Relaxed surfaces of Ba2RhAg (P63/mmc)

Miller indices refer to the conventional cell with roughly a = 4.7 Å, c = 15.5 Å. A slab's termination, or an adsorbate's site, needn't be the most stable one. Unless it was free, the lattice is the bulk crystal's, which may come from another functional.

A (0001) slab (2 Ag, 4 Ba and 2 Rh atoms), relaxed in r2SCAN+rVV10:
8
Lattice="4.6061 0 0 -2.303 3.989 0 0 0 28.0745" pbc="T T F"
Ba 0 2.659 7.902
Rh 2.303 1.33 9.835
Ag 0 0 9.865
Ba 0 2.659 11.885
Ba 2.303 1.33 16.19
Ag 0 0 18.21
Rh 0 2.659 18.24
Ba 2.303 1.33 20.172

A (0001) slab (2 Ag, 4 Ba and 2 Rh atoms), relaxed in RPBE:
8
Lattice="4.5932 0 0 -2.2966 3.9778 0 0 0 27.8877" pbc="T T F"
Ba 2.297 1.326 7.554
Ag 0 0 9.601
Rh 0 2.652 9.558
Ba 2.297 1.326 11.7
Ba 0 2.652 16.188
Ag 0 0 18.287
Rh 2.297 1.326 18.33
Ba 0 2.652 20.334

A (0001) slab with N added as an adsorbate (6 Ag, 12 Ba, 1 N and 6 Rh atoms), relaxed in RPBE with the first 15 atoms held:
25
Lattice="0 7.9557 0 -6.8898 3.9778 0 0 0 27.8877" pbc="T T F"
Ba -2.297 1.326 6.304
Ba -4.593 5.304 6.304
Ba 0 5.304 6.304
Rh -4.593 2.652 8.308
Rh 0 2.652 8.308
Rh -2.297 6.63 8.308
Ag 0 0 8.351
Ag -2.297 3.978 8.351
Ag -4.593 7.956 8.351
Ba -2.297 1.326 10.45
Ba -4.593 5.304 10.45
Ba 0 5.304 10.45
Ba -4.593 2.652 14.938
Ba 0 2.652 14.938
Ba -2.297 6.63 14.938
Rh -2.297 1.326 16.845
Ag -6.864 3.963 16.995
Ag -2.297 4.008 16.995
Rh -4.593 5.304 17.046
Rh 0 5.304 17.046
Ag -4.619 7.941 16.995
N -2.297 1.326 18.86
Ba -4.479 2.586 19.192
Ba -0.114 2.586 19.192
Ba -2.297 6.761 19.192

A (0001) slab with N added as an adsorbate (6 Ag, 12 Ba, 1 N and 6 Rh atoms), relaxed in RPBE with the first 15 atoms held:
25
Lattice="0 7.9557 0 -6.8898 3.9778 0 0 0 27.8877" pbc="T T F"
Ba -2.297 1.326 6.304
Ba -4.593 5.304 6.304
Ba 0 5.304 6.304
Rh -4.593 2.652 8.308
Rh 0 2.652 8.308
Rh -2.297 6.63 8.308
Ag 0 0 8.351
Ag -2.297 3.978 8.351
Ag -4.593 7.956 8.351
Ba -2.297 1.326 10.45
Ba -4.593 5.304 10.45
Ba 0 5.304 10.45
Ba -4.593 2.652 14.938
Ba 0 2.652 14.938
Ba -2.297 6.63 14.938
Ag -2.297 3.978 16.881
Rh -4.624 5.322 16.885
Rh -2.297 9.246 16.885
Rh -6.859 9.3 16.885
Ag 0 0 17.172
Ag -4.593 7.956 17.172
Ba -4.301 2.821 19.321
Ba -0.292 2.821 19.321
Ba -2.297 6.292 19.321
N -2.297 3.978 19.993
